Relaxed structures: I4/mmm TiAl3(001) on Fm-3m Ir(100)

5 cells of TiAl3(001) on 10 of Ir(100), with [2-10] along [01-2]; the film is strained by +0.4% and +0.4% in the plane and −0.1% along its normal. The learned potential PET-MAD placed the film on the substrate, for up to three pairs of terminations. DFT then relaxed up to 6 Å on each side of the interface, with the rest of the substrate held and the rest of the film rigid, and the same atoms of each slab alone.

The interface (45 Al, 70 Ir and 15 Ti atoms), relaxed in r2SCAN+rVV10:
130
Lattice="2.71 8.1302 0 -8.1302 2.71 0 0 0 38.4" pbc="T T F"
Ir -5.415 2.704 7.16
Ir -2.705 2.704 7.16
Ir 0.005 2.704 7.16
Ir -5.415 5.414 7.16
Ir -2.705 5.414 7.16
Ir 0.005 5.414 7.16
Ir -5.415 8.124 7.16
Ir -2.705 8.124 7.16
Ir 0.005 8.124 7.16
Ir -5.415 10.835 7.16
Ir -1.352 1.351 8.984
Ir -6.772 4.062 8.984
Ir -4.062 4.062 8.984
Ir -1.352 4.062 8.984
Ir -6.772 6.772 8.984
Ir -4.062 6.772 8.984
Ir -1.352 6.772 8.984
Ir 1.358 6.772 8.984
Ir -4.062 9.482 8.984
Ir -1.352 9.482 8.984
Ir -5.419 2.709 10.912
Ir -2.709 2.709 10.912
Ir 0.001 2.709 10.912
Ir -5.419 5.419 10.912
Ir -2.709 5.419 10.912
Ir 0.001 5.419 10.912
Ir -5.419 8.129 10.912
Ir -2.709 8.129 10.912
Ir 0.001 8.129 10.912
Ir -5.419 10.839 10.912
Ir -4.065 1.355 12.843
Ir -1.355 1.355 12.843
Ir -6.775 4.065 12.843
Ir -4.065 4.065 12.843
Ir -1.355 4.065 12.843
Ir 1.355 4.065 12.843
Ir -4.065 6.775 12.843
Ir -1.355 6.775 12.843
Ir 1.355 6.775 12.843
Ir -4.065 9.485 12.843
Ir -5.423 2.719 14.749
Ir 0.01 2.712 14.749
Ir -2.72 5.416 14.749
Ir -5.417 8.12 14.749
Ir 0 8.129 14.731
Ir -2.704 2.727 14.759
Ir -5.42 5.419 14.798
Ir -0.007 5.402 14.759
Ir -2.728 8.136 14.759
Ir -5.402 10.833 14.759
Ir -1.322 1.341 16.634
Ir -4.053 1.386 16.634
Ir 1.341 6.741 16.635
Ir -1.387 6.787 16.636
Ir -6.768 4.075 16.695
Ir -4.078 4.072 16.695
Ir -1.355 4.064 16.702
Ir -6.764 6.766 16.695
Ir -4.073 6.762 16.695
Ir -4.066 9.483 16.702
Ir 0 8.13 18.348
Ir -5.42 2.735 18.57
Ir -2.694 2.68 18.582
Ir 0.027 2.708 18.569
Ir -2.739 5.419 18.57
Ir -0.017 5.448 18.589
Ir -5.42 8.1 18.569
Ir -2.682 8.144 18.585
Ir 2.68 8.111 18.586
Ir -5.421 5.417 19.043
Ti -6.96 3.592 20.525
Ti -3.602 3.874 20.524
Ti 0.887 4.24 20.525
Ti -3.883 7.234 20.524
Al -1.236 2.299 20.662
Al -1.482 5.805 20.67
Ti -0.006 8.116 20.703
Al -5.821 9.355 20.665
Al -2.315 9.601 20.667
Al -5.422 5.413 21.472
Al -0.808 0.285 22.788
Al -3.009 1.895 22.787
Al -1.359 4.053 22.808
Al 0.292 6.213 22.79
Al -1.91 7.824 22.789
Al -4.068 9.476 22.808
Al 0.705 2.435 22.928
Al -5.157 3.409 22.928
Al -3.421 5.675 22.929
Al -5.688 7.413 22.929
Ti -1.093 2.158 24.935
Ti -5.423 5.409 24.95
Ti -1.624 5.951 24.936
Ti 2.165 6.499 24.936
Al -0.003 8.119 24.909
Ti -2.172 9.74 24.936
Al -7.063 3.237 24.954
Al -3.251 3.77 24.954
Al 0.534 4.338 24.954
Al -3.784 7.582 24.954
Al -2.982 1.887 27.062
Al -5.154 3.513 27.063
Al -1.36 4.055 27.063
Al -7.318 5.139 27.062
Al -3.524 5.681 27.062
Al 0.27 6.223 27.062
Al -5.696 7.307 27.063
Al -1.902 7.849 27.063
Al 1.892 8.391 27.063
Al -4.066 9.475 27.062
Al -1.089 2.158 29.143
Al -5.425 5.41 29.143
Al -1.631 5.952 29.143
Al 2.163 6.495 29.143
Al -2.173 9.747 29.143
Ti -7.05 3.24 29.205
Ti -3.256 3.782 29.205
Ti 0.538 4.324 29.205
Ti -3.798 7.576 29.205
Ti -0.004 8.118 29.205
Al -2.985 1.888 31.235
Al 0.809 2.43 31.235
Al -5.155 3.515 31.236
Al -1.361 4.057 31.236
Al -3.527 5.682 31.235
Al 0.267 6.224 31.235
Al -5.697 7.309 31.236
Al -1.903 7.851 31.236
Al 1.891 8.393 31.236
Al -4.069 9.476 31.235

The strained slab of I4/mmm TiAl3(001) alone (45 Al and 15 Ti atoms), relaxed in r2SCAN+rVV10:
60
Lattice="2.71 8.1302 0 -8.1302 2.71 0 0 0 24" pbc="T T F"
Al -1.091 2.15 6.683
Al -5.427 5.403 6.684
Al -1.633 5.945 6.683
Al 2.161 6.487 6.683
Al -2.175 9.739 6.683
Ti -7.053 3.234 6.781
Ti -3.258 3.776 6.781
Ti 0.535 4.319 6.781
Ti -3.801 7.571 6.781
Ti -0.007 8.113 6.781
Al -2.987 1.879 8.866
Al 0.806 2.421 8.867
Al -5.156 3.505 8.866
Al -1.361 4.048 8.867
Al -3.53 5.674 8.867
Al 0.264 6.215 8.866
Al -5.698 7.3 8.866
Al -1.903 7.842 8.866
Al 1.891 8.383 8.866
Al -4.072 9.468 8.866
Ti -1.09 2.15 11.029
Al -7.053 3.234 10.977
Al -3.259 3.776 10.977
Al 0.535 4.319 10.977
Ti -5.427 5.402 11.029
Ti -1.632 5.945 11.029
Ti 2.162 6.487 11.029
Al -3.801 7.571 10.977
Al -0.007 8.113 10.977
Ti -2.174 9.739 11.029
Al -2.985 1.879 13.13
Al -5.157 3.506 13.13
Al -1.363 4.048 13.13
Al -7.321 5.131 13.13
Al -3.527 5.673 13.13
Al 0.267 6.216 13.13
Al -5.699 7.3 13.13
Al -1.905 7.842 13.13
Al 1.889 8.384 13.13
Al -4.069 9.468 13.13
Al -1.092 2.151 15.211
Al -5.428 5.403 15.211
Al -1.634 5.945 15.211
Al 2.16 6.487 15.211
Al -2.176 9.739 15.211
Ti -7.053 3.233 15.273
Ti -3.259 3.775 15.273
Ti 0.535 4.317 15.273
Ti -3.801 7.569 15.273
Ti -0.007 8.111 15.273
Al -2.989 1.881 17.303
Al 0.805 2.423 17.303
Al -5.159 3.507 17.304
Al -1.365 4.05 17.304
Al -3.531 5.675 17.303
Al 0.263 6.217 17.303
Al -5.701 7.302 17.304
Al -1.907 7.844 17.304
Al 1.887 8.386 17.304
Al -4.073 9.469 17.303

The interface (45 Al, 70 Ir and 15 Ti atoms), relaxed in r2SCAN+rVV10:
130
Lattice="2.71 8.1302 0 -8.1302 2.71 0 0 0 38.4" pbc="T T F"
Ir -5.415 2.704 7.108
Ir -2.705 2.704 7.108
Ir 0.005 2.704 7.108
Ir -5.415 5.414 7.108
Ir -2.705 5.414 7.108
Ir 0.005 5.414 7.108
Ir -5.415 8.124 7.108
Ir -2.705 8.124 7.108
Ir 0.005 8.124 7.108
Ir -5.415 10.835 7.108
Ir -1.352 1.351 8.933
Ir -6.772 4.062 8.933
Ir -4.062 4.062 8.933
Ir -1.352 4.062 8.933
Ir -6.772 6.772 8.933
Ir -4.062 6.772 8.933
Ir -1.352 6.772 8.933
Ir 1.358 6.772 8.933
Ir -4.062 9.482 8.933
Ir -1.352 9.482 8.933
Ir -5.419 2.709 10.861
Ir -2.709 2.709 10.861
Ir 0.001 2.709 10.861
Ir -5.419 5.419 10.861
Ir -2.709 5.419 10.861
Ir 0.001 5.419 10.861
Ir -5.419 8.129 10.861
Ir -2.709 8.129 10.861
Ir 0.001 8.129 10.861
Ir -5.419 10.839 10.861
Ir -4.065 1.355 12.792
Ir -1.355 1.355 12.792
Ir -6.775 4.065 12.792
Ir -4.065 4.065 12.792
Ir -1.355 4.065 12.792
Ir 1.355 4.065 12.792
Ir -4.065 6.775 12.792
Ir -1.355 6.775 12.792
Ir 1.355 6.775 12.792
Ir -4.065 9.485 12.792
Ir -0.009 0.006 14.698
Ir -5.414 2.699 14.707
Ir -2.71 2.71 14.707
Ir -0.006 2.721 14.707
Ir -5.411 5.414 14.698
Ir -2.721 5.414 14.707
Ir -0.006 5.411 14.698
Ir -5.42 8.13 14.693
Ir -2.704 8.139 14.698
Ir 0.011 8.136 14.707
Ir -6.775 4.065 16.587
Ir -6.753 6.797 16.627
Ir -4.087 6.797 16.626
Ir -1.355 6.775 16.587
Ir 1.376 6.753 16.627
Ir -4.087 9.464 16.626
Ir -4.039 1.354 16.661
Ir -1.354 1.381 16.66
Ir -4.066 4.039 16.661
Ir -1.381 4.066 16.66
Ir -8.116 2.721 18.42
Ir -5.435 5.409 18.421
Ir -0.012 5.435 18.421
Ir -2.7 8.116 18.421
Ir -5.453 2.69 18.47
Ir 0.032 2.73 18.47
Ir -2.73 5.453 18.469
Ir 0.02 8.097 18.47
Ir -2.711 2.711 18.872
Ir -5.421 8.13 19.066
Al -6.777 4.066 20.291
Al -1.357 6.776 20.291
Al 0.771 4.975 20.644
Al -4.976 6.195 20.644
Al 2.26 7.358 20.643
Al -3.485 8.579 20.643
Al -2.514 0.893 20.725
Al -4.53 2.514 20.725
Al -0.893 2.91 20.724
Al -2.91 4.53 20.724
Ti -5.422 8.132 22.603
Ti -0.547 1.053 22.717
Al -6.505 2.204 22.729
Ti -4.878 4.37 22.717
Ti -1.054 4.877 22.717
Al -7.05 5.93 22.73
Al -3.22 6.504 22.729
Al 0.505 7.05 22.73
Ti -1.661 8.677 22.717
Al -2.712 2.712 22.855
Al -6.778 4.067 24.839
Al 0.817 5.147 24.827
Al -5.148 6.242 24.827
Al -1.358 6.777 24.839
Al 2.433 7.313 24.827
Al -3.532 8.407 24.827
Al -4.623 2.446 24.852
Al -0.802 2.979 24.852
Al -2.979 4.622 24.852
Al 0.264 8.932 24.852
Ti -6.506 2.17 26.939
Ti -2.712 2.712 26.939
Ti 1.082 3.254 26.939
Ti -3.254 6.506 26.939
Ti 0.54 7.048 26.939
Al -0.546 1.087 27.003
Al -4.882 4.339 27.003
Al -1.088 4.881 27.003
Al -5.424 8.133 27.003
Al -1.63 8.675 27.003
Al -2.444 0.816 29.138
Al -4.612 2.443 29.139
Al -0.818 2.985 29.139
Al -6.78 4.068 29.138
Al -2.986 4.61 29.138
Al 0.808 5.152 29.138
Al -5.154 6.237 29.139
Al -1.359 6.779 29.139
Al 2.435 7.321 29.139
Al -3.528 8.404 29.138
Ti -0.547 1.085 31.176
Ti -4.883 4.337 31.176
Ti -1.089 4.879 31.176
Ti -5.426 8.132 31.176
Ti -1.631 8.674 31.176
Al -6.509 2.17 31.286
Al -2.715 2.712 31.286
Al 1.079 3.254 31.286
Al -3.257 6.506 31.286
Al 0.537 7.048 31.286

The strained slab of I4/mmm TiAl3(001) alone (45 Al and 15 Ti atoms), relaxed in r2SCAN+rVV10:
60
Lattice="2.71 8.1302 0 -8.1302 2.71 0 0 0 24" pbc="T T F"
Al -2.445 0.815 6.714
Al -4.612 2.441 6.714
Al -0.818 2.983 6.714
Al -6.781 4.068 6.714
Al -2.987 4.609 6.713
Al 0.807 5.151 6.714
Al -5.154 6.235 6.714
Al -1.36 6.777 6.713
Al 2.434 7.319 6.714
Al -3.529 8.403 6.713
Ti -0.548 1.086 8.701
Ti -4.884 4.338 8.701
Ti -1.09 4.88 8.701
Ti -5.426 8.132 8.701
Ti -1.632 8.674 8.701
Al -6.51 2.17 8.809
Al -2.716 2.712 8.809
Al 1.078 3.254 8.809
Al -3.258 6.506 8.809
Al 0.536 7.048 8.809
Al -2.445 0.815 10.862
Al -4.614 2.441 10.862
Al -0.819 2.983 10.862
Al -6.781 4.067 10.862
Al -2.987 4.609 10.862
Al 0.807 5.151 10.862
Al -5.155 6.235 10.862
Al -1.362 6.777 10.862
Al 2.433 7.319 10.862
Al -3.529 8.403 10.862
Al -0.55 1.087 13.022
Ti -6.51 2.17 12.958
Ti -2.716 2.712 12.958
Ti 1.078 3.254 12.958
Al -4.886 4.339 13.022
Al -1.092 4.881 13.022
Ti -3.258 6.506 12.958
Ti 0.536 7.048 12.958
Al -5.428 8.133 13.022
Al -1.634 8.675 13.022
Al -2.448 0.816 15.157
Al -4.616 2.443 15.158
Al -0.822 2.985 15.158
Al -6.784 4.068 15.157
Al -2.99 4.61 15.157
Al 0.804 5.152 15.157
Al -5.158 6.237 15.158
Al -1.364 6.779 15.158
Al 2.43 7.321 15.158
Al -3.532 8.404 15.157
Ti -0.552 1.086 17.195
Ti -4.888 4.338 17.195
Ti -1.094 4.88 17.195
Ti -5.43 8.132 17.195
Ti -1.636 8.674 17.195
Al -2.719 2.712 17.306
Al 1.075 3.254 17.306
Al -3.261 6.506 17.306
Al 0.533 7.048 17.306
Al -3.803 10.3 17.306
